Relaxed structures: GaN/In0.0625Al0.1875Ga0.75N on GaN(10−10)

Each layer is strained to the substrate's lattice, and an alloy is one quasirandom cell.

A superlattice of the two layers (Al6Ga56In2N64), relaxed in r2SCAN:
128
Lattice="10.362 0 0 0 6.364 0 0 0 22.0762" pbc="T T T"
N 0.644 1.573 0.934
Ga 3.889 1.584 0.895
N 5.846 1.587 0.859
Ga 9.05 1.584 0.906
N 0.653 4.79 0.938
Ga 3.879 4.779 0.902
N 5.828 4.775 0.911
Ga 9.06 4.778 0.917
N 3.244 0.003 1.83
Ga 6.468 0.005 1.823
N 8.419 0 1.838
Ga 1.287 3.179 1.829
N 3.243 3.178 1.812
Ga 6.47 3.175 1.812
N 8.424 3.18 1.826
Ga 1.292 0.002 1.858
N 0.649 0 3.683
Ga 3.883 0.001 3.668
N 5.833 0.003 3.662
Ga 9.06 0 3.672
N 0.653 3.181 3.668
Ga 3.881 3.181 3.658
N 5.833 3.179 3.655
Ga 9.061 3.181 3.666
Ga 1.291 1.59 4.589
N 3.244 1.592 4.586
Ga 6.471 1.592 4.585
N 8.422 1.592 4.588
Ga 1.291 4.773 4.588
N 3.245 4.771 4.584
Ga 6.47 4.772 4.58
N 8.422 4.771 4.586
N 0.652 1.586 6.421
Ga 3.882 1.589 6.426
N 5.833 1.589 6.424
Ga 9.061 1.59 6.425
N 0.651 4.778 6.42
Ga 3.883 4.774 6.425
N 5.834 4.775 6.422
Ga 9.06 4.774 6.424
Ga 1.29 0 7.348
Ga 6.471 0 7.35
N 8.425 0 7.348
Ga 1.293 3.182 7.319
N 3.245 3.182 7.344
Ga 6.47 3.182 7.343
N 8.42 3.182 7.339
N 3.244 0 7.354
N 0.649 3.182 9.133
N 0.658 0.001 9.193
Ga 3.88 0 9.198
N 5.832 0.001 9.191
Ga 9.064 0.001 9.187
Ga 3.883 3.182 9.183
N 5.832 3.181 9.182
Ga 9.062 3.182 9.172
Ga 1.288 1.619 10.08
N 3.246 1.597 10.121
Ga 6.474 1.595 10.11
N 8.422 1.595 10.098
Ga 1.288 4.746 10.079
N 3.245 4.768 10.12
Ga 6.474 4.77 10.104
N 8.422 4.77 10.096
Ga 9.046 1.616 11.939
N 0.623 1.738 11.889
N 0.623 4.626 11.887
Ga 9.046 4.748 11.936
N 5.856 4.762 11.946
Ga 3.911 1.62 11.958
N 5.858 1.604 11.958
Ga 3.911 4.746 11.955
In 1.294 0 12.844
N 3.408 0 12.877
N 8.446 0 12.862
Al 1.291 3.183 12.859
N 3.208 3.183 12.927
Ga 6.467 3.188 12.903
N 8.404 3.183 12.888
Ga 6.474 6.361 12.878
N 0.672 3.185 14.665
Al 3.868 3.186 14.716
N 5.776 3.222 14.74
Ga 9.068 3.188 14.713
N 5.883 6.327 14.746
Ga 3.93 6.361 14.734
Ga 9.019 6.357 14.733
N 0.593 6.362 14.815
Ga 1.292 1.588 15.635
N 3.266 1.622 15.614
Ga 6.463 1.606 15.629
N 8.41 1.606 15.63
N 3.259 4.742 15.619
Ga 1.293 4.776 15.638
Al 6.46 4.76 15.634
N 8.353 4.756 15.63
N 0.628 1.469 17.443
N 5.872 4.78 17.433
N 0.616 4.897 17.44
Ga 3.904 1.573 17.468
N 5.849 1.584 17.471
Ga 9.047 1.573 17.466
Ga 3.918 4.792 17.465
Ga 9.034 4.79 17.459
Ga 6.464 -0.001 18.405
N 8.402 0 18.405
In 1.29 3.186 18.439
N 3.405 3.186 18.401
Ga 6.474 3.183 18.395
N 8.446 3.181 18.401
Al 1.288 6.363 18.381
N 3.207 6.361 18.424
N 0.668 0.001 20.182
Al 3.868 0.002 20.214
N 5.775 0.037 20.243
Ga 9.064 0.005 20.23
N 5.885 3.148 20.264
Ga 3.932 3.179 20.257
Ga 9.012 3.175 20.275
N 0.587 3.179 20.419
N 3.257 1.553 21.12
Al 6.454 1.573 21.144
N 3.264 4.81 21.119
Ga 6.459 4.793 21.148
Ga 1.296 1.565 21.186
N 8.351 1.568 21.157
Ga 1.294 4.797 21.185
N 8.408 4.793 21.159
